Relaxed structures from a DFT study of CH3CCHC adsorbed on Ru(10-15)

They can include metastable forms and reference structures, such as a clean host or a free molecule. Learned potentials proposed many of the starting structures, and made any amorphous part.

A slab (C4H4Ru80), relaxed in rev-vdW-DF2 with the first 40 atoms held:
88
Lattice="12.5651 0 0 -1.1695 10.7792 0 0 0 25" pbc="T T F"
Ru 6.883 0.747 6
Ru 6.591 3.442 6
Ru 6.299 6.136 6
Ru 6.006 8.831 6
Ru 0.308 0.034 6.134
Ru 0.016 2.728 6.134
Ru -0.276 5.423 6.134
Ru -0.569 8.118 6.134
Ru 4.544 1.856 6.803
Ru 4.252 4.551 6.803
Ru 3.96 7.246 6.803
Ru 3.667 9.941 6.803
Ru 10.535 1.143 6.937
Ru 10.242 3.838 6.937
Ru 9.95 6.533 6.937
Ru 9.657 9.227 6.937
Ru 2.498 0.271 7.607
Ru 2.205 2.966 7.607
Ru 1.913 5.661 7.607
Ru 1.621 8.355 7.607
Ru 8.196 2.252 7.741
Ru 7.903 4.947 7.741
Ru 7.611 7.642 7.741
Ru 7.318 10.337 7.741
Ru 0.159 1.381 8.411
Ru -0.134 4.075 8.411
Ru -0.426 6.77 8.411
Ru -0.718 9.465 8.411
Ru 6.149 0.667 8.544
Ru 5.857 3.362 8.544
Ru 5.564 6.057 8.544
Ru 5.272 8.752 8.544
Ru 10.385 2.49 9.214
Ru 10.092 5.185 9.214
Ru 9.8 7.88 9.214
Ru 9.508 10.574 9.214
Ru 3.81 1.777 9.348
Ru 3.518 4.471 9.348
Ru 3.225 7.166 9.348
Ru 2.933 9.861 9.348
Ru 8.348 0.899 10.015
Ru 8.056 3.599 10.01
Ru 7.762 6.293 10.021
Ru 7.454 8.995 9.996
Ru 1.765 0.197 10.109
Ru 1.477 2.887 10.114
Ru 1.182 5.585 10.118
Ru 0.89 8.271 10.111
Ru 5.996 2.022 10.795
Ru 5.701 4.7 10.798
Ru 5.421 7.407 10.798
Ru 5.126 10.098 10.796
Ru 11.966 1.298 10.942
Ru 11.676 3.991 10.935
Ru 11.382 6.696 10.941
Ru 11.114 9.38 10.959
Ru 3.929 0.431 11.642
Ru 3.64 3.124 11.635
Ru 3.346 5.81 11.641
Ru 3.052 8.505 11.635
Ru 9.631 2.395 11.744
Ru 9.335 5.096 11.739
Ru 9.074 7.744 11.738
Ru 8.787 10.531 11.791
Ru 1.6 1.552 12.338
Ru 1.276 4.238 12.324
Ru 0.99 6.926 12.343
Ru 0.746 9.624 12.309
Ru 7.523 0.852 12.476
Ru 7.261 3.513 12.474
Ru 6.947 6.173 12.473
Ru 6.622 8.892 12.585
Ru 11.888 2.668 13.09
Ru 11.601 5.334 13.085
Ru 11.133 10.724 13.128
Ru 5.31 1.939 13.232
Ru 5.021 4.628 13.235
Ru 4.72 7.319 13.233
Ru 11.361 8.085 13.164
C 8.509 9.079 13.194
Ru 4.43 10.027 13.232
C 9.324 8.75 14.334
C 10.493 9.505 14.628
H 8.929 8.03 15.068
C 11.036 9.545 16.03
H -0.456 9.777 16.054
H 10.873 8.58 16.544
H 10.507 10.32 16.611

A slab (C4H4Ru80), relaxed in rev-vdW-DF2 with the first 40 atoms held:
88
Lattice="12.5651 0 0 -1.1695 10.7792 0 0 0 25" pbc="T T F"
Ru 6.883 0.747 6
Ru 6.591 3.442 6
Ru 6.299 6.136 6
Ru 6.006 8.831 6
Ru 0.308 0.034 6.134
Ru 0.016 2.728 6.134
Ru -0.276 5.423 6.134
Ru -0.569 8.118 6.134
Ru 4.544 1.856 6.803
Ru 4.252 4.551 6.803
Ru 3.96 7.246 6.803
Ru 3.667 9.941 6.803
Ru 10.535 1.143 6.937
Ru 10.242 3.838 6.937
Ru 9.95 6.533 6.937
Ru 9.657 9.227 6.937
Ru 2.498 0.271 7.607
Ru 2.205 2.966 7.607
Ru 1.913 5.661 7.607
Ru 1.621 8.355 7.607
Ru 8.196 2.252 7.741
Ru 7.903 4.947 7.741
Ru 7.611 7.642 7.741
Ru 7.318 10.337 7.741
Ru 0.159 1.381 8.411
Ru -0.134 4.075 8.411
Ru -0.426 6.77 8.411
Ru -0.718 9.465 8.411
Ru 6.149 0.667 8.544
Ru 5.857 3.362 8.544
Ru 5.564 6.057 8.544
Ru 5.272 8.752 8.544
Ru 10.385 2.49 9.214
Ru 10.092 5.185 9.214
Ru 9.8 7.88 9.214
Ru 9.508 10.574 9.214
Ru 3.81 1.777 9.348
Ru 3.518 4.471 9.348
Ru 3.225 7.166 9.348
Ru 2.933 9.861 9.348
Ru 8.35 0.901 10.008
Ru 8.059 3.595 10.001
Ru 7.759 6.292 10.016
Ru 7.469 8.994 10.008
Ru 1.77 0.195 10.117
Ru 1.477 2.897 10.127
Ru 1.162 5.577 10.105
Ru 0.892 8.281 10.116
Ru 6.002 2.015 10.794
Ru 5.711 4.707 10.794
Ru 5.402 7.399 10.817
Ru 5.123 10.091 10.798
Ru 11.967 1.302 10.938
Ru 11.693 3.998 10.934
Ru 11.379 6.686 10.924
Ru 11.089 9.39 10.931
Ru 3.388 5.817 11.609
Ru 3.047 8.521 11.629
Ru 3.92 0.417 11.652
Ru 9.628 2.399 11.744
Ru 3.648 3.111 11.652
Ru 9.02 7.801 11.747
Ru 8.759 10.494 11.737
Ru 9.305 5.094 11.769
Ru 1.578 1.548 12.331
Ru 0.692 9.623 12.328
Ru 1.285 4.211 12.431
Ru 0.946 6.995 12.39
Ru 7.554 0.807 12.467
Ru 7.28 3.511 12.476
Ru 7.004 6.209 12.465
Ru 6.668 8.884 12.481
Ru 11.891 2.663 13.079
Ru 11.466 5.339 13.081
Ru 11.282 8.043 13.071
Ru 11.021 10.746 13.08
Ru 5.324 1.915 13.227
Ru 4.444 10.006 13.227
Ru 5.063 4.493 13.287
C 2.28 5.816 13.328
Ru 4.703 7.356 13.318
C 3.01 6.152 14.523
C 4.377 5.773 14.711
H 2.467 6.629 15.355
H 6.116 5.875 16.009
C 5.02 5.845 16.073
H 4.679 6.739 16.625
H 4.739 4.96 16.67

A slab (C4H4Ru80), relaxed in rev-vdW-DF2 with the first 40 atoms held:
88
Lattice="12.5651 0 0 -1.1695 10.7792 0 0 0 25" pbc="T T F"
Ru 6.883 0.747 6
Ru 6.591 3.442 6
Ru 6.299 6.136 6
Ru 6.006 8.831 6
Ru 0.308 0.034 6.134
Ru 0.016 2.728 6.134
Ru -0.276 5.423 6.134
Ru -0.569 8.118 6.134
Ru 4.544 1.856 6.803
Ru 4.252 4.551 6.803
Ru 3.96 7.246 6.803
Ru 3.667 9.941 6.803
Ru 10.535 1.143 6.937
Ru 10.242 3.838 6.937
Ru 9.95 6.533 6.937
Ru 9.657 9.227 6.937
Ru 2.498 0.271 7.607
Ru 2.205 2.966 7.607
Ru 1.913 5.661 7.607
Ru 1.621 8.355 7.607
Ru 8.196 2.252 7.741
Ru 7.903 4.947 7.741
Ru 7.611 7.642 7.741
Ru 7.318 10.337 7.741
Ru 0.159 1.381 8.411
Ru -0.134 4.075 8.411
Ru -0.426 6.77 8.411
Ru -0.718 9.465 8.411
Ru 6.149 0.667 8.544
Ru 5.857 3.362 8.544
Ru 5.564 6.057 8.544
Ru 5.272 8.752 8.544
Ru 10.385 2.49 9.214
Ru 10.092 5.185 9.214
Ru 9.8 7.88 9.214
Ru 9.508 10.574 9.214
Ru 3.81 1.777 9.348
Ru 3.518 4.471 9.348
Ru 3.225 7.166 9.348
Ru 2.933 9.861 9.348
Ru 8.349 0.914 10.001
Ru 8.057 3.601 10.007
Ru 7.761 6.297 10.009
Ru 7.467 8.989 10.016
Ru 1.771 0.181 10.128
Ru 1.478 2.883 10.117
Ru 1.186 5.577 10.116
Ru 0.869 8.276 10.105
Ru 6.001 2.015 10.795
Ru 5.708 4.718 10.796
Ru 5.401 7.409 10.815
Ru 5.126 10.103 10.797
Ru 11.97 1.298 10.934
Ru 11.671 3.99 10.935
Ru 11.382 6.688 10.925
Ru 11.105 9.378 10.936
Ru 3.342 5.805 11.628
Ru 3.094 8.521 11.609
Ru 3.938 0.438 11.652
Ru 9.633 2.411 11.74
Ru 3.627 3.125 11.652
Ru 9.332 5.095 11.74
Ru 8.737 10.498 11.747
Ru 9.011 7.797 11.767
Ru 1.576 1.52 12.331
Ru 1.282 4.222 12.328
Ru 0.965 6.845 12.39
Ru 0.695 9.635 12.433
Ru 7.57 0.828 12.476
Ru 7.259 3.531 12.467
Ru 6.953 6.229 12.483
Ru 6.712 8.909 12.465
Ru 11.899 2.649 13.08
Ru 11.585 5.347 13.077
Ru 11.179 8.018 13.084
Ru 11.007 10.729 13.075
Ru 5.322 1.966 13.229
Ru 5.022 4.654 13.225
Ru 4.712 7.299 13.318
C 2.017 8.28 13.329
Ru 4.443 10.172 13.287
C 2.802 8.111 14.526
C 4.056 8.774 14.712
H 2.375 7.527 15.357
H 5.788 8.989 16.007
C 4.703 8.834 16.075
H 4.519 7.904 16.641
H 4.278 9.668 16.658

A slab (C4H4Ru80), relaxed in rev-vdW-DF2 with the first 40 atoms held:
88
Lattice="12.5651 0 0 -1.1695 10.7792 0 0 0 25" pbc="T T F"
Ru 6.883 0.747 6
Ru 6.591 3.442 6
Ru 6.299 6.136 6
Ru 6.006 8.831 6
Ru 0.308 0.034 6.134
Ru 0.016 2.728 6.134
Ru -0.276 5.423 6.134
Ru -0.569 8.118 6.134
Ru 4.544 1.856 6.803
Ru 4.252 4.551 6.803
Ru 3.96 7.246 6.803
Ru 3.667 9.941 6.803
Ru 10.535 1.143 6.937
Ru 10.242 3.838 6.937
Ru 9.95 6.533 6.937
Ru 9.657 9.227 6.937
Ru 2.498 0.271 7.607
Ru 2.205 2.966 7.607
Ru 1.913 5.661 7.607
Ru 1.621 8.355 7.607
Ru 8.196 2.252 7.741
Ru 7.903 4.947 7.741
Ru 7.611 7.642 7.741
Ru 7.318 10.337 7.741
Ru 0.159 1.381 8.411
Ru -0.134 4.075 8.411
Ru -0.426 6.77 8.411
Ru -0.718 9.465 8.411
Ru 6.149 0.667 8.544
Ru 5.857 3.362 8.544
Ru 5.564 6.057 8.544
Ru 5.272 8.752 8.544
Ru 10.385 2.49 9.214
Ru 10.092 5.185 9.214
Ru 9.8 7.88 9.214
Ru 9.508 10.574 9.214
Ru 3.81 1.777 9.348
Ru 3.518 4.471 9.348
Ru 3.225 7.166 9.348
Ru 2.933 9.861 9.348
Ru 8.347 0.91 10.002
Ru 8.06 3.601 10.008
Ru 7.765 6.295 10.006
Ru 7.471 8.991 10.015
Ru 1.773 0.186 10.12
Ru 1.477 2.886 10.115
Ru 1.174 5.58 10.111
Ru 0.882 8.273 10.113
Ru 6.002 2.01 10.795
Ru 5.714 4.713 10.792
Ru 5.41 7.405 10.808
Ru 5.119 10.096 10.805
Ru 11.968 1.302 10.931
Ru 11.671 3.998 10.935
Ru 11.367 6.68 10.903
Ru 11.096 9.379 10.934
Ru 3.338 5.796 11.623
Ru 3.933 0.421 11.666
Ru 9.633 2.405 11.739
Ru 3.632 3.122 11.65
Ru 9.34 5.098 11.747
Ru 3.093 8.516 11.662
Ru 8.741 10.501 11.747
Ru 9.031 7.798 11.755
Ru 1.578 1.536 12.323
Ru 1.278 4.213 12.327
Ru 0.676 9.643 12.344
Ru 1.022 6.904 12.403
Ru 7.562 0.814 12.479
Ru 7.258 3.522 12.467
Ru 6.968 6.211 12.477
Ru 6.725 8.902 12.463
Ru 11.898 2.657 13.078
Ru 11.61 5.359 13.069
Ru 11.259 8.036 13.069
Ru 10.998 10.737 13.074
Ru 5.325 1.956 13.231
Ru 5.042 4.633 13.224
Ru 4.776 7.28 13.325
Ru 4.444 10.148 13.31
C 2.48 7.723 13.437
C 3.107 7.891 14.696
C 4.25 8.761 14.789
H 2.766 7.31 15.565
H 5.975 9.34 15.97
C 4.947 8.978 16.107
H 4.986 8.041 16.69
H 4.402 9.726 16.707
